Relaxed surfaces of GeO2 (P42/mnm)

Miller indices refer to the conventional cell with roughly a = 4.4 Å, c = 2.9 Å. A slab's termination, or an adsorbate's site, needn't be the most stable one. Unless it was free, the lattice is the bulk crystal's, which may come from another functional.

A (101) slab (10 Ge and 20 O atoms), relaxed in r2SCAN:
30
Lattice="4.4106 0 0 0 5.2622 0 0 0 24.9947" pbc="T T F"
O 3.677 0.399 6.792
O 2.938 3.03 6.792
Ge 4.009 1.873 7.668
Ge 2.607 4.504 7.668
O 1.428 0.409 8.355
O 0.777 3.04 8.355
O 3.463 1.681 9.388
O 3.152 4.312 9.388
Ge 2.16 0.496 10.085
Ge 0.045 3.127 10.085
O 1.312 1.981 10.838
O 0.893 4.612 10.838
O 3.068 0.582 11.75
O 3.548 3.214 11.75
Ge 2.205 2.065 12.497
Ge 0 4.696 12.497
O 0.862 0.917 13.245
O 1.343 3.548 13.245
O 3.098 2.149 14.157
O 3.518 4.78 14.157
Ge 4.365 1.003 14.909
Ge 2.251 3.634 14.909
O 0.947 2.449 15.607
O 1.258 5.08 15.607
O 3.633 1.091 16.64
O 2.983 3.722 16.64
Ge 0.402 2.258 17.327
Ge 1.804 4.889 17.327
O 1.472 1.101 18.203
O 0.733 3.732 18.203

A (211) slab (14 Ge and 28 O atoms), relaxed in r2SCAN:
42
Lattice="5.2622 0 0 2.1313 6.5269 0 0 0 24.6484" pbc="T T F"
O 2.099 2.135 6.702
O 4.863 1.358 7.338
O 4.479 5.9 7.369
Ge 1.238 0.7 7.48
Ge 1.993 3.533 7.711
O 1.861 5.29 7.669
O 5.657 3.585 8.519
Ge 5.59 5.45 8.768
O 3.198 3.18 8.953
Ge 4.707 2.023 9.057
O 1.081 1.094 9.259
O 3.617 0.604 9.542
O 4.283 5.326 10.111
O 1.7 4.953 10.567
Ge 2.133 0.569 10.736
Ge 3.178 3.874 10.728
O 4.669 2.725 10.803
O 2.092 2.385 11.249
O 0.613 0.55 11.815
O 3.223 0.152 12.174
Ge 5.828 2.339 12.324
Ge 6.894 5.603 12.324
O 3.171 4.527 12.474
O 5.781 4.128 12.834
O 4.302 2.294 13.4
O 1.725 1.954 13.845
Ge 3.216 0.805 13.92
Ge 4.261 4.11 13.913
O 6.826 6.253 14.082
O 4.243 5.88 14.537
O 2.777 4.074 15.106
O 5.313 3.585 15.389
Ge 1.687 2.656 15.592
O 3.196 1.499 15.695
Ge 2.936 5.755 15.88
O 0.737 1.094 16.13
Ge 4.401 1.146 16.938
O 6.665 5.916 16.979
Ge 5.156 3.978 17.169
O 1.531 3.321 17.31
O 4.046 5.306 17.279
O 4.295 2.544 17.946

A (301) slab (16 Ge and 32 O atoms), relaxed in r2SCAN:
48
Lattice="4.4106 0 0 0 9.6742 0 0 0 23.2741" pbc="T T F"
O 1.615 4.369 6.827
O 0.59 9.206 6.827
O 3.176 1.443 6.909
O 3.44 6.28 6.909
Ge 2.283 2.834 7.371
Ge 4.333 7.671 7.371
Ge 4.286 0.6 8.177
Ge 2.329 5.437 8.177
O 0.912 2.172 8.305
O 1.294 7.009 8.305
O 3.257 3.817 8.51
O 3.358 8.654 8.51
O 0.955 4.752 9.56
O 1.251 9.589 9.56
O 3.49 1.48 9.688
Ge 0.055 3.11 9.739
O 3.126 6.317 9.688
Ge 2.15 7.947 9.739
Ge 2.171 0.808 10.925
O 1.332 2.474 10.928
Ge 0.035 5.646 10.925
O 0.873 7.311 10.928
O 3.568 4.004 11.1
O 3.048 8.841 11.1
O 0.842 0.182 12.174
O 1.363 5.019 12.174
O 3.078 1.712 12.346
Ge 2.24 3.377 12.349
O 3.538 6.549 12.346
Ge 4.376 8.214 12.349
Ge 4.356 1.076 13.535
Ge 2.26 5.913 13.535
O 0.921 2.706 13.586
O 1.284 7.543 13.586
O 3.16 4.271 13.714
O 3.456 9.108 13.714
O 1.153 0.369 14.764
O 1.052 5.206 14.764
O 3.499 2.013 14.969
O 3.117 6.85 14.969
Ge 0.124 3.585 15.097
Ge 2.081 8.423 15.097
Ge 2.128 1.351 15.903
Ge 0.078 6.188 15.903
O 1.235 2.742 16.365
O 3.82 4.653 16.447
O 0.97 7.579 16.365
O 2.796 9.491 16.447

A (201) slab (12 Ge and 24 O atoms), relaxed in r2SCAN:
36
Lattice="4.4106 0 0 0 7.239 0 0 0 23.9095" pbc="T T F"
O 3.148 5.539 6.856
O 1.589 1.233 7.164
Ge 2.252 6.88 7.494
O 3.528 2.981 7.675
Ge 4.157 4.534 8.114
O 0.831 6.107 8.28
Ge 2.255 2.125 8.677
O 3.16 0.419 8.815
O 1.291 3.729 8.988
O 3.471 5.208 9.644
O 0.886 1.253 9.927
Ge 0.035 6.844 9.867
O 3.041 2.703 10.371
Ge 2.141 4.302 10.638
O 1.327 5.982 10.888
O 3.567 0.207 11.377
Ge 4.401 1.882 11.451
O 0.815 3.536 11.689
O 3.02 4.951 12.221
O 1.361 1.041 12.532
Ge 2.195 6.605 12.459
O 3.532 2.504 13.021
Ge 4.346 4.184 13.272
O 0.836 5.783 13.538
Ge 2.24 1.643 14.043
O 3.091 7.234 13.983
O 1.266 3.278 14.266
O 3.496 4.757 14.922
O 0.955 0.828 15.095
Ge 0.05 6.361 15.233
O 3.036 2.379 15.63
Ge 1.952 3.952 15.795
O 1.323 5.505 16.235
Ge 0.047 1.606 16.415
O 3.795 0.014 16.745
O 0.943 2.947 17.054

A (311) slab (18 Ge and 36 O atoms), relaxed in r2SCAN with the first 21 atoms held:
54
Lattice="5.2622 0 0 0.5659 8.4579 0 0 0 25.0497" pbc="T T F"
O 4.697 3.934 10.573
O 2.763 8.392 10.713
Ge 2.131 1.805 10.854
O 2.066 3.676 10.994
O 5.394 8.135 11.135
Ge 1.632 7.061 11.481
O 3.131 5.986 11.827
O 0.631 1.987 11.968
Ge 0.566 3.858 12.108
O 0.5 5.729 12.249
O 3.263 1.73 12.389
Ge 4.762 0.655 12.736
O 1.566 8.039 13.082
O 4.328 4.04 13.222
Ge 4.263 5.911 13.363
O 4.197 7.781 13.503
O 1.697 3.782 13.644
Ge 3.197 2.708 13.99
O 4.697 1.634 14.336
O 2.763 6.092 14.477
Ge 2.697 7.963 14.617
O 2.076 2.462 6.691
O 1.797 5.782 7.007
O 4.869 1.929 7.404
Ge 1.934 4.037 7.357
Ge 1.185 1.144 7.745
O 3.01 8.408 7.925
O 0.398 4.316 8.24
O 5.681 7.984 8.304
Ge 0.67 6.204 8.419
O 3.186 4.004 8.648
Ge 4.692 2.873 8.951
O 4.278 6.332 9.335
O 1.046 1.969 9.369
Ge 4.132 8.217 9.388
O 3.627 1.607 9.748
O 1.729 6.072 9.875
Ge 3.235 4.995 10.269
O 2.124 1.375 14.813
O 5.29 5.768 14.946
Ge 1.623 4.875 15.246
O 3.127 3.699 15.587
O 1.193 8.146 15.778
Ge 0.72 1.496 16.012
O 0.664 3.369 16.024
O 3.839 7.804 16.085
Ge 4.386 3.75 16.808
O 1.576 5.735 16.846
Ge 5.315 6.672 16.75
O 4.449 1.919 17.183
Ge 3.3 0.491 17.45
O 1.806 1.346 17.565
O 4.318 5.252 17.597
O 4.998 7.825 18.193
